Relaxed surfaces of LaYMn4Si4 (P4/mmm)

Miller indices refer to the conventional cell with roughly a = 3.9 Å, c = 10.8 Å. A slab's termination, or an adsorbate's site, needn't be the most stable one. Unless it was free, the lattice is the bulk crystal's, which may come from another functional.

A (001) slab (2 La, 8 Mn, 8 Si and 2 Y atoms), relaxed in r2SCAN with the first 10 atoms held:
20
Lattice="4.0898 0 0 0 4.0898 0 0 0 35.4742" pbc="T T F"
Si 0 0 13.011
Mn 2.045 0 14.379
Mn 0 2.045 14.379
Si 2.045 2.045 15.808
La 0 0 17.094
Si 2.045 2.045 18.38
Mn 2.045 0 19.809
Mn 0 2.045 19.809
Si 0 0 21.177
Y 2.045 2.045 22.374
Si 2.045 2.045 8.103
Mn 2.045 0 9.299
Mn 0 2.045 9.299
Si 0 0 10.616
Y 2.045 2.045 11.79
Si 0 0 23.575
Mn 2.045 0 24.952
Mn 0 2.045 24.952
Si 2.045 2.045 26.434
La 0 0 27.483

A (001) slab (4 La, 16 Mn, 16 Si and 4 Y atoms), relaxed in r2SCAN:
40
Lattice="5.7839 0 0 0 5.7839 0 0 0 36.76" pbc="T T F"
La 0 0 7.997
Si 2.892 0 9.06
Si 0 2.892 9.06
Mn 1.456 1.456 10.508
Mn 4.328 1.456 10.508
Mn 1.456 4.328 10.508
Mn 4.328 4.328 10.508
Si 0 0 11.902
Si 2.892 2.892 11.915
Y 2.892 0 13.079
Y 0 2.892 13.079
Si 0 0 14.29
Si 2.892 2.892 14.292
Mn 1.445 1.445 15.665
Mn 4.339 1.445 15.665
Mn 1.445 4.339 15.665
Mn 4.339 4.339 15.665
Si 2.892 0 17.09
Si 0 2.892 17.09
La 0 0 18.38
La 2.892 2.892 18.38
Si 2.892 0 19.67
Si 0 2.892 19.67
Mn 1.447 1.447 21.095
Mn 4.337 1.447 21.095
Mn 1.447 4.337 21.095
Mn 4.337 4.337 21.095
Si 0 0 22.468
Si 2.892 2.892 22.47
Y 2.892 0 23.681
Y 0 2.892 23.681
Si 0 0 24.845
Si 2.892 2.892 24.858
Mn 1.436 1.436 26.252
Mn 4.348 1.436 26.252
Mn 1.436 4.348 26.252
Mn 4.348 4.348 26.252
Si 2.892 0 27.7
Si 0 2.892 27.7
La 2.892 2.892 28.763

A (103) slab (8 La, 32 Mn, 32 Si and 8 Y atoms), relaxed in r2SCAN:
80
Lattice="4.0898 0 0 0 32.3761 0 0 0 25.0912" pbc="T T F"
Mn 0 12.639 7.92
Mn 0 28.827 7.92
Mn 2.045 4.768 8.104
Si 0 10.18 8.149
Mn 2.045 20.956 8.104
Si 0 26.368 8.149
Si 2.045 2.332 8.165
Si 2.045 18.52 8.165
La 0 0.044 8.44
La 0 16.232 8.44
Y 2.045 8.089 8.785
Si 2.045 13.818 8.759
Y 2.045 24.277 8.785
Si 2.045 30.007 8.759
Si 0 5.867 8.923
Si 0 22.055 8.923
Mn 2.045 11.245 9.122
Mn 2.045 27.433 9.122
Mn 0 3.36 9.197
Mn 0 19.548 9.197
Mn 2.045 1.789 10.575
Mn 0 9.761 10.584
Mn 2.045 17.977 10.575
Mn 0 25.949 10.584
Si 2.045 15.485 10.694
Si 2.045 31.673 10.694
Si 0 7.303 10.872
Si 0 23.491 10.872
La 0 13.068 11.145
La 0 29.256 11.145
Y 2.045 5.003 11.27
Y 2.045 21.191 11.27
Si 0 2.69 11.61
Si 2.045 10.681 11.616
Si 0 18.878 11.61
Si 2.045 26.869 11.616
Mn 0 0.228 11.828
Mn 0 16.416 11.828
Mn 2.045 8.197 11.958
Mn 2.045 24.385 11.958
Mn 2.045 14.88 13.133
Mn 2.045 31.068 13.133
Mn 0 6.661 13.263
Mn 0 22.849 13.263
Si 0 4.198 13.481
Si 2.045 12.396 13.475
Si 0 20.386 13.481
Si 2.045 28.584 13.475
Y 2.045 1.886 13.821
Y 2.045 18.074 13.821
La 0 10.008 13.947
La 0 26.196 13.947
Si 0 15.774 14.219
Si 0 31.962 14.219
Si 2.045 7.592 14.397
Si 2.045 23.78 14.397
Mn 2.045 5.1 14.516
Mn 0 13.315 14.507
Mn 2.045 21.288 14.516
Mn 0 29.503 14.507
Mn 0 3.528 15.894
Mn 0 19.716 15.894
Mn 2.045 11.831 15.969
Mn 2.045 28.019 15.969
Si 0 1.022 16.168
Si 0 17.21 16.168
Si 2.045 9.258 16.332
Y 2.045 14.987 16.306
Si 2.045 25.446 16.332
Y 2.045 31.175 16.306
La 0 6.844 16.651
La 0 23.033 16.651
Si 2.045 4.556 16.926
Si 0 12.896 16.943
Si 2.045 20.744 16.926
Si 0 29.084 16.943
Mn 2.045 2.121 16.987
Mn 2.045 18.309 16.987
Mn 0 10.438 17.171
Mn 0 26.626 17.171

A (104) slab (10 La, 40 Mn, 40 Si and 10 Y atoms), relaxed in r2SCAN:
100
Lattice="4.0898 0 0 0 38.9429 0 0 0 26.7876" pbc="T T F"
Si 2.045 2.41 7.841
La 0 0.246 7.898
Mn 2.045 24.356 8.022
Mn 2.045 4.826 8.142
Si 2.045 21.984 8.065
Si 0 29.62 8.806
Si 0 10.144 8.896
Mn 0 32.082 8.909
Mn 0 3.28 9.031
Mn 0 12.609 9
Si 0 25.247 8.994
Si 0 5.781 9.102
Mn 0 22.737 9.051
Y 2.045 27.468 9.157
Y 2.045 7.995 9.263
Mn 2.045 30.535 9.916
Si 2.045 33.13 9.899
Si 2.045 37.961 9.867
Mn 2.045 11.067 10.003
Si 2.045 13.663 9.989
La 0 16.101 9.988
La 0 35.519 9.97
Si 2.045 18.408 10.069
Mn 2.045 20.858 10.149
Mn 2.045 1.526 10.179
Si 0 26.388 11.125
Si 0 6.932 11.228
Mn 0 19.214 11.216
Y 2.045 24.037 11.187
Mn 0 28.865 11.162
Mn 0 38.733 11.154
Si 0 2.267 11.319
Y 2.045 4.6 11.323
Mn 0 9.404 11.255
Si 0 21.687 11.266
Si 2.045 15.036 12.125
Si 2.045 34.506 12.056
La 0 32.054 12.168
Mn 2.045 37.009 12.205
La 0 12.593 12.254
Mn 2.045 27.125 12.324
Si 2.045 29.628 12.311
Mn 2.045 7.671 12.415
Si 2.045 10.17 12.402
Mn 2.045 17.507 12.361
Si 0 22.98 13.273
Mn 0 35.268 13.29
Y 2.045 1.146 13.393
Si 0 3.507 13.381
Mn 0 15.795 13.384
Y 2.045 20.617 13.394
Mn 0 25.44 13.403
Si 0 37.727 13.406
Mn 0 5.967 13.497
Si 0 18.255 13.515
Mn 2.045 23.728 14.427
Si 2.045 31.065 14.386
Mn 2.045 33.564 14.372
Si 2.045 11.606 14.477
Mn 2.045 14.109 14.464
La 0 28.642 14.533
Mn 2.045 4.225 14.582
La 0 9.18 14.619
Si 2.045 6.728 14.731
Si 2.045 26.199 14.662
Si 0 0.025 15.468
Si 0 19.547 15.521
Mn 0 31.83 15.532
Y 2.045 36.635 15.464
Mn 0 2.502 15.633
Mn 0 12.369 15.626
Y 2.045 17.197 15.601
Mn 0 22.02 15.572
Si 0 34.302 15.559
Si 0 14.846 15.663
Mn 2.045 0.765 16.608
Mn 2.045 20.376 16.639
Si 2.045 22.827 16.719
La 0 5.715 16.817
La 0 25.134 16.799
Si 2.045 27.571 16.799
Mn 2.045 30.167 16.784
Si 2.045 3.274 16.92
Si 2.045 8.104 16.888
Mn 2.045 10.699 16.872
Y 2.045 33.239 17.525
Y 2.045 13.766 17.63
Mn 0 18.497 17.737
Si 0 35.454 17.685
Si 0 15.987 17.793
Mn 0 28.626 17.787
Mn 0 37.955 17.756
Mn 0 9.152 17.878
Si 0 31.09 17.891
Si 0 11.614 17.981
Mn 2.045 36.409 18.645
Si 2.045 19.25 18.723
Mn 2.045 16.878 18.766
La 0 2.045 18.889
Si 2.045 38.825 18.946

A (102) slab (8 La, 32 Mn, 32 Si and 8 Y atoms, net moment 1.2 μB), relaxed in r2SCAN:
80
Lattice="4.0898 0 0 0 26.7148 0 0 0 28.5732" pbc="T T F"
Mn 2.045 12.886 8.021
Mn 2.045 26.254 8.067
Y 2.045 2.837 8.193
Si 0 0.765 8.618
Si 2.045 10.497 8.629
Si 2.045 23.907 8.645
Si 0 14.058 8.71
La 0 8.36 9.343
La 0 21.759 9.396
Mn 0 11.683 9.467
Mn 0 25.102 9.458
Mn 0 4.85 9.56
Mn 0 18.249 9.552
Si 2.045 6.05 10.16
Si 0 15.872 10.175
Si 2.045 19.491 10.198
Si 0 2.512 10.274
Mn 2.045 3.674 11.044
Mn 2.045 17.053 10.982
Y 2.045 0.399 11.146
Mn 2.045 10.495 11.102
Y 2.045 13.752 11.076
Mn 2.045 23.878 11.125
Si 2.045 8.102 11.738
Si 2.045 21.476 11.762
Si 0 11.572 11.953
Si 0 24.953 11.961
Mn 0 15.805 12.637
Mn 0 2.44 12.69
La 0 5.85 12.656
Mn 0 9.224 12.655
La 0 19.217 12.681
Mn 0 22.606 12.687
Si 0 13.469 13.42
Si 0 0.117 13.462
Si 2.045 3.569 13.523
Si 2.045 16.918 13.494
Mn 2.045 1.195 14.319
Mn 2.045 7.989 14.254
Y 2.045 11.26 14.272
Mn 2.045 14.548 14.294
Mn 2.045 21.351 14.279
Y 2.045 24.638 14.301
Si 2.045 5.615 15.05
Si 0 9.067 15.111
Si 2.045 18.98 15.079
Si 0 22.43 15.153
La 0 3.333 15.917
Mn 0 6.744 15.884
Mn 0 13.292 15.887
La 0 16.681 15.892
Mn 0 20.093 15.936
Mn 0 26.675 15.918
Si 0 10.945 16.612
Si 0 24.326 16.62
Si 2.045 1.081 16.835
Si 2.045 14.423 16.811
Y 2.045 8.785 17.427
Mn 2.045 12.02 17.448
Mn 2.045 5.51 17.529
Y 2.045 22.146 17.497
Mn 2.045 25.404 17.471
Mn 2.045 18.845 17.591
Si 0 6.671 18.299
Si 2.045 3.134 18.413
Si 2.045 16.408 18.375
Si 0 20.026 18.398
Mn 0 4.333 19.013
Mn 0 17.65 19.022
Mn 0 10.796 19.116
Mn 0 24.215 19.106
La 0 0.823 19.23
La 0 14.14 19.177
Si 2.045 11.992 19.928
Si 0 21.84 19.863
Si 2.045 25.401 19.945
Si 0 8.419 19.955
Y 2.045 6.346 20.38
Mn 2.045 9.644 20.506
Mn 2.045 23.012 20.552
